Relaxed structures from a DFT study of these cases:
- the sublimation Ni2(C5H5)2(CO)2(s) → Ni2(C5H5)2(CO)2(g); molecular crystal, 4 formula units per primitive cell, an ordered model of a disordered crystal
- the sublimation 1/2 Ni2(C5H5)2(CO)2(s) → NiC6H5O(g); molecular crystal, 4 formula units per primitive cell, an ordered model of a disordered crystal
- solid Ni2(C5H5)2(CO)2; molecular crystal, 4 formula units per primitive cell, an ordered model of a disordered crystal
- gaseous Ni2(C5H5)2(CO)2; 4 formula units per primitive cell, an ordered model of a disordered crystal
- gaseous NiC6H5O, the monomer of Ni2(C5H5)2(CO)2; 4 formula units per primitive cell, an ordered model of a disordered crystal

They can include metastable forms, forms that only their symmetry keeps from distorting, and reference structures, such as a clean host or a free molecule. Many lattices were held, and may come from another functional.

The crystal (Ni2(C5H5)2(CO)2), relaxed in rev-vdW-DF2 with the lattice free:
{"group": "P-1", "cell": {"a": 7.722, "b": 10.746, "c": 13.46, "alpha": 77.32, "beta": 81.04, "gamma": 78.13}, "sites": [["C", "2i", 0.0086, 0.1819, 0.8981], ["C", "2i", 0.0105, 0.3922, 0.9159], ["C", "2i", 0.0248, 0.1675, 0.5158], ["C", "2i", 0.0329, 0.154, 0.1663], ["C", "2i", 0.0372, 0.7076, 0.4549], ["C", "2i", 0.07, 0.3046, 0.6179], ["C", "2i", 0.1057, 0.2858, 0.8684], ["C", "2i", 0.1409, 0.7792, 0.0318], ["C", "2i", 0.1427, 0.6476, 0.0227], ["C", "2i", 0.1738, 0.1047, 0.5689], ["C", "2i", 0.1835, 0.3656, 0.3411], ["C", "2i", 0.2046, 0.1914, 0.6299], ["C", "2i", 0.303, 0.9289, 0.2564], ["C", "2i", 0.311, 0.2537, 0.0525], ["C", "2i", 0.3592, 0.0272, 0.2954], ["C", "2i", 0.3627, 0.5663, 0.7508], ["C", "2i", 0.3767, 0.4994, 0.6669], ["C", "2i", 0.3789, 0.5873, 0.2472], ["C", "2i", 0.4195, 0.9053, 0.1666], ["C", "2i", 0.4597, 0.0066, 0.8539], ["C", "2i", 0.4677, 0.598, 0.3293], ["C", "2i", 0.4736, 0.2602, 0.4458], ["C", "2i", 0.4861, 0.4876, 0.1959], ["C", "2i", 0.4956, 0.9314, 0.7735], ["H", "2i", 0.0332, 0.8692, 0.5382], ["H", "2i", 0.045, 0.0882, 0.875], ["H", "2i", 0.0491, 0.4865, 0.9048], ["H", "2i", 0.0561, 0.3874, 0.6545], ["H", "2i", 0.1486, 0.6356, 0.4832], ["H", "2i", 0.1914, 0.8803, 0.2911], ["H", "2i", 0.2312, 0.2865, 0.8187], ["H", "2i", 0.2401, 0.8372, 0.9923], ["H", "2i", 0.2445, 0.5898, 0.9778], ["H", "2i", 0.2521, 0.6448, 0.2255], ["H", "2i", 0.2527, 0.0093, 0.5645], ["H", "2i", 0.2561, 0.645, 0.7676], ["H", "2i", 0.282, 0.5195, 0.611], ["H", "2i", 0.2993, 0.0643, 0.3642], ["H", "2i", 0.3127, 0.1716, 0.6776], ["H", "2i", 0.3566, 0.9991, 0.9189], ["H", "2i", 0.4135, 0.8352, 0.1206], ["H", "2i", 0.422, 0.6652, 0.3816], ["H", "2i", 0.423, 0.8572, 0.767], ["H", "2i", 0.4537, 0.4586, 0.1296], ["Ni", "2i", 0.088, 0.2334, 0.0312], ["Ni", "2i", 0.2284, 0.2769, 0.4719], ["Ni", "2i", 0.2787, 0.1074, 0.1504], ["Ni", "2i", 0.4043, 0.4039, 0.3467], ["O", "2i", 0.0704, 0.3879, 0.286], ["O", "2i", 0.0917, 0.8621, 0.7714], ["O", "2i", 0.3949, 0.8053, 0.5228], ["O", "2i", 0.4188, 0.3214, 0.0189]]}

A free molecule (12 C, 10 H, 2 Ni and 2 O atoms), relaxed in rev-vdW-DF2:
26
pbc="F F F"
H 2.17 -0.651 -2.719
H 3.229 -2.068 -0.669
H 1.968 1.936 -1.955
H 3.612 -0.361 1.406
H 2.786 2.094 0.618
H -2.585 1.895 -1.082
H -2.395 2.047 1.612
H -3.011 -0.698 -1.725
H -2.828 -0.419 2.642
H -3.211 -2.126 0.566
O -0.211 -2.425 -1.214
O 0.489 0.698 2.582
C -0.097 -1.435 -0.573
C 0.285 0.269 1.498
C 2.461 -0.242 -1.754
C 3.018 -1.002 -0.66
C 2.361 1.119 -1.356
C 3.218 -0.11 0.424
C 2.784 1.2 -0.001
C -2.714 1.073 -0.382
C -2.607 1.151 1.033
C -2.93 -0.291 -0.719
C -2.83 -0.165 1.585
C -3.03 -1.056 0.501
Ni 1.189 -0.206 -0.05
Ni -1.119 -0.227 0.393

A free molecule (6 C, 5 H, 1 Ni and 1 O atoms, net moment 1 μB), relaxed in rev-vdW-DF2:
13
pbc="F F F"
H -0.799 -2.052 -0.276
H -0.464 -0.294 -2.312
H -1.045 -0.652 2.032
H -0.381 2.188 -1.244
H -0.741 1.966 1.436
O 3.404 -1.55 0.33
C 2.465 -0.867 0.26
C -0.756 -0.97 -0.182
C -0.576 -0.04 -1.262
C -0.884 -0.23 1.044
C -0.531 1.258 -0.7
C -0.722 1.14 0.73
Ni 1.03 0.104 0.146

A free molecule (6 C, 5 H, 1 Ni and 1 O atoms, net moment 1 μB), relaxed in rev-vdW-DF2:
13
pbc="F F F"
H -0.859 -1.904 -1.438
H -0.721 0.644 -2.361
H -0.793 -1.819 1.263
H -0.607 2.311 -0.236
H -0.572 0.78 2.001
O 3.573 0.07 1.155
C 2.559 0.001 0.589
C -0.795 -1.01 -0.822
C -0.724 0.35 -1.313
C -0.765 -0.967 0.59
C -0.664 1.226 -0.202
C -0.649 0.415 0.98
Ni 1.019 -0.095 -0.207

A free molecule (6 C, 5 H, 1 Ni and 1 O atoms, net moment 3 μB), relaxed in rev-vdW-DF2:
13
pbc="F F F"
H -0.711 -2.031 -0.272
H -0.385 -0.262 -2.29
H -0.98 -0.633 2.025
H -0.473 2.234 -1.236
H -0.839 2.006 1.419
O 3.523 -1.493 0.358
C 2.368 -1.272 0.217
C -0.743 -0.948 -0.184
C -0.545 -0.015 -1.244
C -0.858 -0.21 1.031
C -0.616 1.306 -0.688
C -0.808 1.187 0.706
Ni 1.067 0.131 0.158
